Relaxed surfaces of Cs2Pt4SiGe3 (Amm2)

Miller indices refer to the conventional cell with roughly a = 5.6 Å, b = 6.4 Å, c = 14.7 Å. A slab's termination, or an adsorbate's site, needn't be the most stable one. Unless it was free, the lattice is the bulk crystal's, which may come from another functional.

A (001) slab (2 Cs, 3 Ge, 4 Pt and 1 Si atoms), relaxed in RPBE with the first 7 atoms held:
10
Lattice="5.6628 0 0 0 6.7009 0 0 0 23.9217" pbc="T T F"
Cs 0 0 7.364
Ge 2.831 0 9.435
Ge 0 3.35 9.543
Pt 1.41 1.617 10.773
Pt 4.253 1.617 10.773
Pt 1.41 5.084 10.773
Pt 4.253 5.084 10.773
Si 0 0 11.885
Ge 2.831 3.35 12.007
Cs 2.831 0 14.086

A (001) slab with H added as an adsorbate (2 Cs, 3 Ge, 1 H, 4 Pt and 1 Si atoms), relaxed in RPBE with the first 7 atoms held:
11
Lattice="5.6628 0 0 0 6.7009 0 0 0 23.9217" pbc="T T F"
Cs 0 0 7.364
Ge 2.831 0 9.435
Ge 0 3.35 9.543
Pt 1.41 1.617 10.773
Pt 4.253 1.617 10.773
Pt 1.41 5.084 10.773
Pt 4.253 5.084 10.773
Si 0 0 11.735
Ge 2.831 3.35 12.042
H 0 0 13.277
Cs 2.832 0 14.038

A (001) slab with H added as an adsorbate (2 Cs, 3 Ge, 1 H, 4 Pt and 1 Si atoms), relaxed in RPBE with the first 7 atoms held:
11
Lattice="5.6628 0 0 0 6.7009 0 0 0 23.9217" pbc="T T F"
Cs 2.831 0 7.338
Ge 2.831 3.35 9.449
Si 0 0 9.519
Pt 1.41 1.617 10.649
Pt 4.253 1.617 10.649
Pt 1.41 5.084 10.649
Pt 4.253 5.084 10.649
Ge 0 3.351 11.708
Ge 2.831 6.699 11.995
H 0 3.352 13.311
Cs 0 0.032 14.049
